Relaxed structures from a DFT study of the reaction C2H4(g) → C2H4* (addition to dangling bonds; one C atom bonds to each site) at neighbouring atoms of two dimers in one row (bare Si and bare Si) on clean Si(001)-2×1

They can include metastable forms and reference structures, such as a clean host or a free molecule. Learned potentials proposed many of the starting structures, and made any amorphous part.

A slab (C2H36Si112), relaxed in r2SCAN+rVV10 with the first 64 atoms held:
150
Lattice="15.3748 0 0 0 15.3748 0 0 0 25" pbc="T T F"
H 1.922 0.789 6
H 5.766 0.789 6
H 9.609 0.789 6
H 13.453 0.789 6
H 1.922 3.055 6
H 5.766 3.055 6
H 9.609 3.055 6
H 13.453 3.055 6
H 1.922 4.633 6
H 5.766 4.633 6
H 9.609 4.633 6
H 13.453 4.633 6
H 1.922 6.899 6
H 5.766 6.899 6
H 9.609 6.899 6
H 13.453 6.899 6
H 1.922 8.476 6
H 5.766 8.476 6
H 9.609 8.476 6
H 13.453 8.476 6
H 1.922 10.742 6
H 5.766 10.742 6
H 9.609 10.742 6
H 13.453 10.742 6
H 1.922 12.32 6
H 5.766 12.32 6
H 9.609 12.32 6
H 13.453 12.32 6
H 1.922 14.586 6
H 5.766 14.586 6
H 9.609 14.586 6
H 13.453 14.586 6
Si 1.922 1.922 6.968
Si 5.766 1.922 6.968
Si 9.609 1.922 6.968
Si 13.453 1.922 6.968
Si 1.922 5.766 6.968
Si 5.766 5.766 6.968
Si 9.609 5.766 6.968
Si 13.453 5.766 6.968
Si 1.922 9.609 6.968
Si 5.766 9.609 6.968
Si 9.609 9.609 6.968
Si 13.453 9.609 6.968
Si 1.922 13.453 6.968
Si 5.766 13.453 6.968
Si 9.609 13.453 6.968
Si 13.453 13.453 6.968
Si 0 1.922 8.327
Si 3.844 1.922 8.327
Si 7.687 1.922 8.327
Si 11.531 1.922 8.327
Si 0 5.766 8.327
Si 3.844 5.766 8.327
Si 7.687 5.766 8.327
Si 11.531 5.766 8.327
Si 0 9.609 8.327
Si 3.844 9.609 8.327
Si 7.687 9.609 8.327
Si 11.531 9.609 8.327
Si 0 13.453 8.327
Si 3.844 13.453 8.327
Si 7.687 13.453 8.327
Si 11.531 13.453 8.327
Si 3.862 -0.001 9.686
Si 7.629 -0.001 9.686
Si 11.546 0 9.686
Si 15.309 0 9.682
Si 3.905 3.844 9.68
Si 7.669 3.844 9.682
Si 11.596 3.844 9.679
Si 15.357 3.844 9.684
Si 3.861 7.688 9.686
Si 7.629 7.689 9.686
Si 11.546 7.688 9.687
Si 15.308 7.688 9.683
Si 3.908 11.531 9.679
Si 7.674 11.531 9.685
Si 11.597 11.531 9.68
Si 15.356 11.531 9.685
Si 1.89 0 10.94
Si 1.952 3.844 10.94
Si 9.639 3.843 10.932
Si 1.889 7.688 10.94
Si 1.954 11.531 10.936
Si 9.645 11.53 10.94
Si 9.582 7.693 10.952
Si 9.582 15.367 10.952
Si 5.74 0 11.143
Si 5.79 3.844 11.137
Si 13.481 3.844 11.14
Si 5.739 7.686 11.142
Si 13.422 7.692 11.144
Si 5.793 11.532 11.137
Si 13.481 11.532 11.143
Si 13.423 15.371 11.143
Si 1.919 1.921 12.267
Si 9.612 1.926 12.26
Si 1.919 5.765 12.268
Si 9.612 5.76 12.261
Si 1.92 9.612 12.265
Si 9.618 9.617 12.275
Si 9.62 13.444 12.275
Si 1.921 13.451 12.265
Si 5.761 1.926 12.548
Si 13.448 1.922 12.547
Si 5.761 5.761 12.547
Si 13.447 5.767 12.546
Si 5.765 9.613 12.548
Si 5.767 13.45 12.549
Si 13.442 9.613 12.556
Si 13.443 13.451 12.554
Si 0.1 1.811 13.799
Si 7.793 1.826 13.79
Si 3.734 2.032 13.804
Si 11.421 2.031 13.799
Si 3.734 5.657 13.804
Si 11.42 5.66 13.8
Si 0.099 5.874 13.8
Si 7.792 5.859 13.79
Si 0.103 9.505 13.801
Si 7.812 9.522 13.765
Si 3.736 9.718 13.798
Si 11.421 9.741 13.824
Si 3.737 13.346 13.799
Si 11.424 13.326 13.822
Si 7.815 13.543 13.767
Si 0.104 13.557 13.801
Si 2.847 0.001 14.531
Si 0.976 3.843 14.535
Si 8.693 3.843 14.538
Si 2.848 7.688 14.531
Si 10.542 7.7 14.513
Si 0.989 11.531 14.546
Si 10.543 15.366 14.512
Si 8.554 11.528 14.834
Si 8.318 0 15.208
Si 8.317 7.689 15.203
Si 3.199 3.845 15.262
Si 10.915 3.845 15.265
Si 0.626 7.689 15.258
Si 3.223 11.532 15.264
Si 10.919 11.535 15.329
Si 0.625 15.372 15.261
H 6.642 12.744 16.441
H 6.716 10.264 16.492
C 7.596 10.851 16.727
C 7.556 12.222 16.698
H 8.442 10.317 17.146
H 8.366 12.825 17.095

A slab (C2H38Si112), relaxed in r2SCAN+rVV10 with the first 64 atoms held:
152
Lattice="15.3748 0 0 0 15.3748 0 0 0 25" pbc="T T F"
H 1.922 0.789 6
H 5.766 0.789 6
H 9.609 0.789 6
H 13.453 0.789 6
H 1.922 3.055 6
H 5.766 3.055 6
H 9.609 3.055 6
H 13.453 3.055 6
H 1.922 4.633 6
H 5.766 4.633 6
H 9.609 4.633 6
H 13.453 4.633 6
H 1.922 6.899 6
H 5.766 6.899 6
H 9.609 6.899 6
H 13.453 6.899 6
H 1.922 8.476 6
H 5.766 8.476 6
H 9.609 8.476 6
H 13.453 8.476 6
H 1.922 10.742 6
H 5.766 10.742 6
H 9.609 10.742 6
H 13.453 10.742 6
H 1.922 12.32 6
H 5.766 12.32 6
H 9.609 12.32 6
H 13.453 12.32 6
H 1.922 14.586 6
H 5.766 14.586 6
H 9.609 14.586 6
H 13.453 14.586 6
Si 1.922 1.922 6.968
Si 5.766 1.922 6.968
Si 9.609 1.922 6.968
Si 13.453 1.922 6.968
Si 1.922 5.766 6.968
Si 5.766 5.766 6.968
Si 9.609 5.766 6.968
Si 13.453 5.766 6.968
Si 1.922 9.609 6.968
Si 5.766 9.609 6.968
Si 9.609 9.609 6.968
Si 13.453 9.609 6.968
Si 1.922 13.453 6.968
Si 5.766 13.453 6.968
Si 9.609 13.453 6.968
Si 13.453 13.453 6.968
Si 0 1.922 8.327
Si 3.844 1.922 8.327
Si 7.687 1.922 8.327
Si 11.531 1.922 8.327
Si 0 5.766 8.327
Si 3.844 5.766 8.327
Si 7.687 5.766 8.327
Si 11.531 5.766 8.327
Si 0 9.609 8.327
Si 3.844 9.609 8.327
Si 7.687 9.609 8.327
Si 11.531 9.609 8.327
Si 0 13.453 8.327
Si 3.844 13.453 8.327
Si 7.687 13.453 8.327
Si 11.531 13.453 8.327
Si 15.307 0 9.684
Si 3.908 3.846 9.688
Si 7.669 3.846 9.694
Si 15.345 3.844 9.69
Si 11.565 3.853 9.705
Si 3.859 7.68 9.676
Si 7.636 7.686 9.676
Si 11.573 7.673 9.666
Si 15.321 7.684 9.677
Si 3.899 11.539 9.668
Si 7.668 11.535 9.674
Si 11.606 11.542 9.665
Si 15.363 11.534 9.682
Si 3.868 15.372 9.696
Si 7.631 15.37 9.696
Si 11.526 15.368 9.703
Si 1.889 0.001 10.941
Si 1.946 3.843 10.938
Si 1.897 7.685 10.938
Si 9.612 7.656 10.904
Si 1.956 11.534 10.939
Si 9.651 11.559 10.902
Si 9.608 3.87 10.998
Si 9.565 15.345 10.998
Si 13.417 0.002 11.144
Si 5.737 7.671 11.117
Si 13.442 7.675 11.131
Si 13.486 11.536 11.131
Si 5.777 11.556 11.112
Si 5.797 3.849 11.156
Si 13.463 3.848 11.154
Si 5.749 15.365 11.165
Si 9.719 9.608 12.122
Si 1.918 1.924 12.268
Si 9.591 1.92 12.295
Si 1.915 5.764 12.266
Si 9.591 5.808 12.336
Si 1.941 9.609 12.262
Si 9.545 13.405 12.33
Si 1.918 13.454 12.269
Si 5.741 9.616 12.459
Si 13.492 9.606 12.517
Si 13.45 13.451 12.548
Si 5.765 1.923 12.563
Si 13.438 1.92 12.562
Si 5.771 5.778 12.57
Si 13.433 5.769 12.568
Si 5.784 13.438 12.585
Si 7.861 9.627 13.463
Si 11.453 9.604 13.709
Si 0.101 1.819 13.803
Si 7.784 1.825 13.835
Si 3.733 2.031 13.806
Si 11.407 2.02 13.825
Si 3.732 5.655 13.798
Si 11.396 5.732 13.829
Si 0.1 5.877 13.802
Si 0.126 9.5 13.791
Si 3.762 9.718 13.794
Si 3.737 13.346 13.8
Si 11.414 13.384 13.796
Si 0.102 13.559 13.807
Si 7.759 5.917 13.91
Si 7.783 13.406 13.922
Si 2.854 -0.001 14.54
Si 0.988 3.848 14.537
Si 2.862 7.691 14.525
Si 0.993 11.531 14.536
Si 10.487 0.004 14.565
Si 8.681 3.863 14.584
Si 10.829 7.721 14.956
Si 8.436 7.967 14.99
Si 8.362 11.318 14.979
Si 10.768 11.454 14.989
Si 10.899 3.868 15.229
Si 8.281 15.343 15.247
Si 0.629 0.004 15.256
Si 3.212 3.846 15.266
Si 0.641 7.692 15.259
Si 3.221 11.53 15.254
H 6.506 10.515 16.349
H 11.338 7.798 16.361
H 11.339 11.429 16.369
C 7.586 10.399 16.498
C 7.921 8.875 16.635
H 7.074 8.367 17.102
H 8.767 8.749 17.315
H 7.823 10.902 17.438

A slab (C2H36Si112), relaxed in r2SCAN+rVV10 with the first 64 atoms held:
150
Lattice="15.3748 0 0 0 15.3748 0 0 0 25" pbc="T T F"
H 1.922 0.789 6
H 5.766 0.789 6
H 9.609 0.789 6
H 13.453 0.789 6
H 1.922 3.055 6
H 5.766 3.055 6
H 9.609 3.055 6
H 13.453 3.055 6
H 1.922 4.633 6
H 5.766 4.633 6
H 9.609 4.633 6
H 13.453 4.633 6
H 1.922 6.899 6
H 5.766 6.899 6
H 9.609 6.899 6
H 13.453 6.899 6
H 1.922 8.476 6
H 5.766 8.476 6
H 9.609 8.476 6
H 13.453 8.476 6
H 1.922 10.742 6
H 5.766 10.742 6
H 9.609 10.742 6
H 13.453 10.742 6
H 1.922 12.32 6
H 5.766 12.32 6
H 9.609 12.32 6
H 13.453 12.32 6
H 1.922 14.586 6
H 5.766 14.586 6
H 9.609 14.586 6
H 13.453 14.586 6
Si 1.922 1.922 6.968
Si 5.766 1.922 6.968
Si 9.609 1.922 6.968
Si 13.453 1.922 6.968
Si 1.922 5.766 6.968
Si 5.766 5.766 6.968
Si 9.609 5.766 6.968
Si 13.453 5.766 6.968
Si 1.922 9.609 6.968
Si 5.766 9.609 6.968
Si 9.609 9.609 6.968
Si 13.453 9.609 6.968
Si 1.922 13.453 6.968
Si 5.766 13.453 6.968
Si 9.609 13.453 6.968
Si 13.453 13.453 6.968
Si 0 1.922 8.327
Si 3.844 1.922 8.327
Si 7.687 1.922 8.327
Si 11.531 1.922 8.327
Si 0 5.766 8.327
Si 3.844 5.766 8.327
Si 7.687 5.766 8.327
Si 11.531 5.766 8.327
Si 0 9.609 8.327
Si 3.844 9.609 8.327
Si 7.687 9.609 8.327
Si 11.531 9.609 8.327
Si 0 13.453 8.327
Si 3.844 13.453 8.327
Si 7.687 13.453 8.327
Si 11.531 13.453 8.327
Si 15.308 0 9.683
Si 3.907 3.846 9.687
Si 7.667 3.847 9.692
Si 15.346 3.843 9.689
Si 11.562 3.853 9.707
Si 3.859 7.68 9.674
Si 7.641 7.687 9.681
Si 11.573 7.674 9.668
Si 15.322 7.684 9.677
Si 3.899 11.54 9.666
Si 7.672 11.535 9.677
Si 11.604 11.542 9.668
Si 15.363 11.534 9.681
Si 3.867 15.372 9.694
Si 7.629 15.37 9.693
Si 11.526 15.367 9.703
Si 1.889 0.001 10.94
Si 1.946 3.841 10.938
Si 1.898 7.685 10.939
Si 9.618 7.66 10.917
Si 1.956 11.535 10.937
Si 9.653 11.565 10.914
Si 9.603 3.872 10.999
Si 9.562 15.346 10.995
Si 13.419 0.002 11.142
Si 5.736 7.67 11.113
Si 13.444 7.673 11.131
Si 13.487 11.536 11.13
Si 5.775 11.558 11.108
Si 5.795 3.848 11.153
Si 13.465 3.844 11.152
Si 5.747 15.364 11.162
Si 9.717 9.613 12.14
Si 1.918 1.922 12.269
Si 9.585 1.921 12.287
Si 1.917 5.763 12.265
Si 9.587 5.811 12.347
Si 1.943 9.611 12.261
Si 9.542 13.411 12.342
Si 1.919 13.454 12.268
Si 5.733 9.617 12.45
Si 13.503 9.606 12.513
Si 13.46 13.451 12.546
Si 5.763 1.922 12.559
Si 13.441 1.918 12.562
Si 5.77 5.776 12.566
Si 13.442 5.765 12.564
Si 5.782 13.439 12.583
Si 7.843 9.627 13.46
Si 11.479 9.599 13.722
Si 0.102 1.816 13.807
Si 7.78 1.82 13.829
Si 3.734 2.029 13.805
Si 11.403 2.006 13.811
Si 3.735 5.655 13.794
Si 11.41 5.708 13.823
Si 0.105 5.872 13.804
Si 0.132 9.501 13.792
Si 3.762 9.721 13.793
Si 3.736 13.346 13.799
Si 11.431 13.388 13.802
Si 0.108 13.562 13.809
Si 7.751 5.917 13.914
Si 7.774 13.41 13.925
Si 2.853 -0.001 14.541
Si 0.996 3.844 14.539
Si 2.869 7.691 14.524
Si 1.002 11.532 14.536
Si 8.667 3.858 14.579
Si 10.485 15.369 14.564
Si 10.801 7.703 14.883
Si 10.74 11.459 14.93
Si 8.424 7.968 14.986
Si 8.34 11.32 14.974
Si 10.888 3.849 15.211
Si 0.629 0.003 15.266
Si 3.223 3.846 15.266
Si 0.648 7.69 15.253
Si 3.228 11.531 15.26
Si 8.275 15.344 15.25
H 6.501 10.509 16.354
C 7.583 10.399 16.498
C 7.927 8.878 16.633
H 7.088 8.367 17.113
H 8.783 8.758 17.302
H 7.822 10.905 17.437
